Relaxed structures: AgMg(110) on Ga-ended Ti2GaC(0001) (211 MAX structure)

The metal film is strained to fit the substrate, and the learned potential PET-MAD placed it. DFT then relaxed the substrate's upper half and the film's two nearest planes, with the rest of the film rigid.

The interface (24 Ag, 22 C, 22 Ga, 24 Mg and 44 Ti atoms), relaxed in r2SCAN+rVV10:
136
Lattice="-1.5306 7.9532 0 -10.7141 -2.6511 0 0 0 31.4093" pbc="T T F"
Ti -9.184 -1.768 5.5
Ti -10.715 0.883 5.5
Ti -7.654 0.883 5.5
Ti -4.592 0.883 5.5
Ti -1.531 0.883 5.5
Ti -9.184 3.534 5.5
Ti -6.123 3.534 5.5
Ti -3.062 3.534 5.5
Ti -7.654 6.185 5.5
Ti -4.593 6.185 5.5
Ti -1.531 6.185 5.5
C -9.185 -0.001 6.615
C -6.124 -0.001 6.615
C -3.062 -0.001 6.615
C -0.001 0 6.615
C -10.715 2.651 6.615
C -7.654 2.651 6.615
C -4.593 2.651 6.615
C -1.532 2.651 6.615
C -9.185 5.302 6.615
C -6.124 5.302 6.615
C -3.062 5.302 6.615
Ti -10.715 -0.884 7.781
Ti -7.654 -0.884 7.781
Ti -4.593 -0.884 7.781
Ti -9.185 1.767 7.781
Ti -6.123 1.767 7.781
Ti -3.062 1.767 7.781
Ti -10.715 4.418 7.781
Ti -7.654 4.418 7.781
Ti -4.593 4.418 7.781
Ti -1.532 4.418 7.781
Ti -3.062 7.069 7.781
Ga -9.184 -1.767 9.956
Ga -10.714 0.884 9.956
Ga -7.653 0.884 9.956
Ga -4.592 0.884 9.956
Ga -1.531 0.884 9.956
Ga -9.184 3.535 9.956
Ga -6.122 3.535 9.956
Ga -3.061 3.535 9.956
Ga -7.653 6.186 9.956
Ga -4.592 6.186 9.956
Ga -1.531 6.186 9.956
Ti -4.591 -0.874 12.135
Ti -6.131 1.778 12.139
Ti -3.053 1.777 12.127
Ti -4.593 4.434 12.13
Ti -1.516 4.421 12.145
Ti -3.048 7.078 12.138
Ti -10.7 -0.882 12.156
Ti -7.657 -0.883 12.158
Ti -9.179 1.768 12.166
Ti -10.705 4.415 12.162
Ti -7.654 4.425 12.154
C -9.176 0 13.312
C -6.123 0.01 13.273
C -3.053 0.015 13.26
C -10.702 2.644 13.309
C -7.646 2.662 13.299
C -4.595 2.665 13.25
C -1.52 2.656 13.279
C -12.234 5.3 13.295
C -9.175 5.302 13.304
C -6.116 5.321 13.276
C -3.057 5.311 13.264
Ti -7.635 0.896 14.448
Ti -4.587 0.902 14.391
Ti -1.524 0.896 14.417
Ti -3.07 3.538 14.387
Ti -6.1 3.561 14.426
Ti -7.638 6.203 14.428
Ti -4.575 6.213 14.413
Ti -1.531 6.171 14.43
Ti -9.173 -1.777 14.456
Ti -10.709 0.877 14.453
Ti -9.17 3.535 14.458
Ga -3.131 1.781 16.514
Ga -7.613 -0.844 16.59
Ga -4.562 -0.785 16.555
Ga -6.076 1.877 16.563
Ga -10.754 4.327 16.613
Ga -1.704 4.296 16.586
Ga -7.594 4.473 16.603
Ga -4.553 4.547 16.56
Ga -3.044 7.11 16.564
Ga -10.689 -1.044 16.657
Ga -9.13 1.697 16.656
Ag -4.559 1.252 18.723
Ag -8.766 3.381 18.742
Ag -7.427 6.298 18.694
Mg -8.576 -2.119 18.922
Ag -9.996 0.289 18.889
Mg -7.299 0.854 18.906
Mg -1.877 2.087 18.913
Mg -11.37 2.671 18.919
Mg -5.973 3.761 18.883
Ag -3.261 4.434 18.886
Mg -4.643 6.811 18.9
Ag -1.987 7.713 18.899
Mg -5.194 -0.152 21.142
Mg -8 4.784 21.146
Mg -10.575 -1.341 21.214
Ag -7.875 -0.702 21.233
Ag -2.539 0.54 21.183
Mg -9.294 1.759 21.184
Ag -6.587 2.309 21.243
Mg -3.927 2.927 21.175
Ag -1.28 3.717 21.178
Ag -10.695 4.193 21.18
Ag -5.306 5.352 21.207
Mg -2.65 6.114 21.206
Ag -9.913 0.142 23.507
Mg -7.234 0.805 23.507
Ag -4.556 1.468 23.507
Mg -1.877 2.131 23.507
Mg -11.316 2.573 23.507
Ag -8.637 3.235 23.507
Mg -5.959 3.898 23.507
Ag -3.28 4.561 23.507
Mg -10.04 5.665 23.507
Ag -7.362 6.328 23.507
Mg -4.683 6.991 23.507
Ag -2.005 7.654 23.507
Mg -10.551 -1.404 25.831
Ag -7.872 -0.741 25.831
Mg -5.194 -0.079 25.831
Ag -2.515 0.584 25.831
Mg -9.275 1.689 25.831
Ag -6.597 2.352 25.831
Mg -3.918 3.014 25.831
Ag -1.239 3.677 25.831
Ag -10.678 4.119 25.831
Mg -8 4.782 25.831
Ag -5.321 5.444 25.831
Mg -2.643 6.107 25.831

The substrate's slab alone (22 C, 22 Ga and 44 Ti atoms), relaxed in r2SCAN+rVV10:
88
Lattice="-1.5306 7.9532 0 -10.7141 -2.6511 0 0 0 31.4093" pbc="T T F"
Ti -9.184 -1.768 5.5
Ti -10.715 0.883 5.5
Ti -7.654 0.883 5.5
Ti -4.592 0.883 5.5
Ti -1.531 0.883 5.5
Ti -9.184 3.534 5.5
Ti -6.123 3.534 5.5
Ti -3.062 3.534 5.5
Ti -7.654 6.185 5.5
Ti -4.593 6.185 5.5
Ti -1.531 6.185 5.5
C -9.185 -0.001 6.615
C -6.124 -0.001 6.615
C -3.062 -0.001 6.615
C -0.001 0 6.615
C -10.715 2.651 6.615
C -7.654 2.651 6.615
C -4.593 2.651 6.615
C -1.532 2.651 6.615
C -9.185 5.302 6.615
C -6.124 5.302 6.615
C -3.062 5.302 6.615
Ti -10.715 -0.884 7.781
Ti -7.654 -0.884 7.781
Ti -4.593 -0.884 7.781
Ti -9.185 1.767 7.781
Ti -6.123 1.767 7.781
Ti -3.062 1.767 7.781
Ti -10.715 4.418 7.781
Ti -7.654 4.418 7.781
Ti -4.593 4.418 7.781
Ti -1.532 4.418 7.781
Ti -3.062 7.069 7.781
Ga -9.184 -1.767 9.956
Ga -10.714 0.884 9.956
Ga -7.653 0.884 9.956
Ga -4.592 0.884 9.956
Ga -1.531 0.884 9.956
Ga -9.184 3.535 9.956
Ga -6.122 3.535 9.956
Ga -3.061 3.535 9.956
Ga -7.653 6.186 9.956
Ga -4.592 6.186 9.956
Ga -1.531 6.186 9.956
Ti -9.187 1.767 12.148
Ti -6.123 1.766 12.149
Ti -10.715 4.419 12.149
Ti -7.656 4.42 12.148
Ti -4.595 4.418 12.15
Ti -1.533 4.418 12.147
Ti -3.065 7.069 12.148
Ti -10.714 -0.883 12.151
Ti -7.656 -0.884 12.15
Ti -4.593 -0.883 12.152
Ti -3.066 1.767 12.151
C -9.186 0 13.283
C -6.123 0 13.281
C -3.064 0 13.283
C 0 0.001 13.277
C -10.716 2.652 13.278
C -7.655 2.652 13.275
C -4.594 2.65 13.283
C -1.531 2.653 13.277
C -9.185 5.302 13.283
C -6.124 5.303 13.281
C -3.065 5.301 13.277
Ti -7.654 0.886 14.436
Ti -1.528 0.885 14.437
Ti -9.184 3.534 14.444
Ti -6.125 3.536 14.444
Ti -3.062 3.533 14.446
Ti -7.654 6.185 14.445
Ti -1.536 6.186 14.437
Ti -9.181 -1.769 14.456
Ti -10.716 0.889 14.452
Ti -4.594 0.884 14.458
Ti -4.59 6.186 14.451
Ga -10.713 -0.887 16.579
Ga -4.606 -0.9 16.591
Ga -7.62 -0.846 16.578
Ga -3.032 1.743 16.577
Ga -9.171 1.784 16.576
Ga -6.148 1.783 16.581
Ga -10.749 4.353 16.58
Ga -7.663 4.423 16.585
Ga -4.585 4.418 16.577
Ga -1.576 4.45 16.576
Ga -3.045 7.108 16.585

The substrate's slab alone (22 C, 22 Ga and 44 Ti atoms), relaxed in r2SCAN+rVV10:
88
Lattice="-1.5306 7.9532 0 -10.7141 -2.6511 0 0 0 31.4093" pbc="T T F"
Ti -9.184 -1.768 5.5
Ti -10.715 0.883 5.5
Ti -7.654 0.883 5.5
Ti -4.592 0.883 5.5
Ti -1.531 0.883 5.5
Ti -9.184 3.534 5.5
Ti -6.123 3.534 5.5
Ti -3.062 3.534 5.5
Ti -7.654 6.185 5.5
Ti -4.593 6.185 5.5
Ti -1.531 6.185 5.5
C -9.185 -0.001 6.615
C -6.124 -0.001 6.615
C -3.062 -0.001 6.615
C -0.001 0 6.615
C -10.715 2.651 6.615
C -7.654 2.651 6.615
C -4.593 2.651 6.615
C -1.532 2.651 6.615
C -9.185 5.302 6.615
C -6.124 5.302 6.615
C -3.062 5.302 6.615
Ti -10.715 -0.884 7.781
Ti -7.654 -0.884 7.781
Ti -4.593 -0.884 7.781
Ti -9.185 1.767 7.781
Ti -6.123 1.767 7.781
Ti -3.062 1.767 7.781
Ti -10.715 4.418 7.781
Ti -7.654 4.418 7.781
Ti -4.593 4.418 7.781
Ti -1.532 4.418 7.781
Ti -3.062 7.069 7.781
Ga -9.184 -1.767 9.956
Ga -10.714 0.884 9.956
Ga -7.653 0.884 9.956
Ga -4.592 0.884 9.956
Ga -1.531 0.884 9.956
Ga -9.184 3.535 9.956
Ga -6.122 3.535 9.956
Ga -3.061 3.535 9.956
Ga -7.653 6.186 9.956
Ga -4.592 6.186 9.956
Ga -1.531 6.186 9.956
Ti -10.714 -0.884 12.141
Ti -7.653 -0.884 12.141
Ti -4.592 -0.884 12.141
Ti -9.184 1.767 12.141
Ti -6.122 1.767 12.141
Ti -3.061 1.767 12.141
Ti -10.714 4.418 12.141
Ti -7.653 4.418 12.141
Ti -4.592 4.418 12.141
Ti -1.531 4.418 12.141
Ti -3.061 7.069 12.141
C -9.183 0 13.272
C -6.122 0 13.272
C -3.061 0 13.272
C 0 0 13.272
C -10.714 2.651 13.272
C -7.653 2.651 13.272
C -4.592 2.651 13.272
C -1.53 2.651 13.272
C -9.183 5.302 13.272
C -6.122 5.302 13.272
C -3.061 5.302 13.272
Ti -9.183 -1.768 14.435
Ti -10.714 0.883 14.435
Ti -7.652 0.883 14.435
Ti -4.591 0.883 14.435
Ti -1.53 0.883 14.435
Ti -9.183 3.534 14.435
Ti -6.122 3.534 14.435
Ti -3.061 3.534 14.435
Ti -7.652 6.185 14.435
Ti -4.591 6.185 14.435
Ti -1.53 6.185 14.435
Ga -10.715 -0.884 16.573
Ga -7.654 -0.884 16.573
Ga -4.593 -0.884 16.573
Ga -9.184 1.767 16.573
Ga -6.123 1.767 16.573
Ga -3.062 1.767 16.573
Ga -10.715 4.418 16.573
Ga -7.654 4.418 16.573
Ga -4.593 4.418 16.573
Ga -1.532 4.418 16.573
Ga -3.062 7.069 16.573

The strained film alone (24 Ag and 24 Mg atoms), relaxed in r2SCAN+rVV10:
48
Lattice="-1.5306 7.9532 0 -10.7141 -2.6511 0 0 0 31.4093" pbc="T T F"
Mg -7.544 -1.663 18.676
Mg -2.187 -0.337 18.676
Mg -6.268 1.43 18.676
Mg -0.911 2.756 18.676
Mg -10.35 3.198 18.676
Mg -4.993 4.523 18.676
Ag -10.221 -2.325 19.016
Ag -4.864 -1 19.016
Ag -8.946 0.767 19.016
Ag -3.589 2.093 19.016
Ag -7.671 3.86 19.016
Ag -2.313 5.186 19.016
Ag -6.903 -0.119 21.098
Ag -1.546 1.207 21.098
Ag -10.985 1.649 21.098
Ag -5.628 2.974 21.098
Ag -9.709 4.742 21.098
Ag -4.352 6.067 21.098
Mg -9.581 -0.781 21.23
Mg -4.224 0.544 21.23
Mg -8.306 2.312 21.23
Mg -2.949 3.637 21.23
Mg -7.03 5.405 21.23
Mg -1.673 6.73 21.23
Ag -10.218 -2.328 23.503
Mg -7.539 -1.665 23.503
Ag -4.861 -1.002 23.503
Mg -2.182 -0.339 23.503
Ag -8.943 0.765 23.503
Mg -6.264 1.428 23.503
Ag -3.585 2.091 23.503
Mg -0.907 2.753 23.503
Mg -10.346 3.195 23.503
Ag -7.667 3.858 23.503
Mg -4.988 4.521 23.503
Ag -2.31 5.184 23.503
Mg -9.58 -0.781 25.828
Ag -6.902 -0.119 25.828
Mg -4.223 0.544 25.828
Ag -1.545 1.207 25.828
Ag -10.983 1.649 25.828
Mg -8.305 2.312 25.828
Ag -5.626 2.974 25.828
Mg -2.948 3.637 25.828
Ag -9.708 4.742 25.828
Mg -7.029 5.404 25.828
Ag -4.351 6.067 25.828
Mg -1.672 6.73 25.828
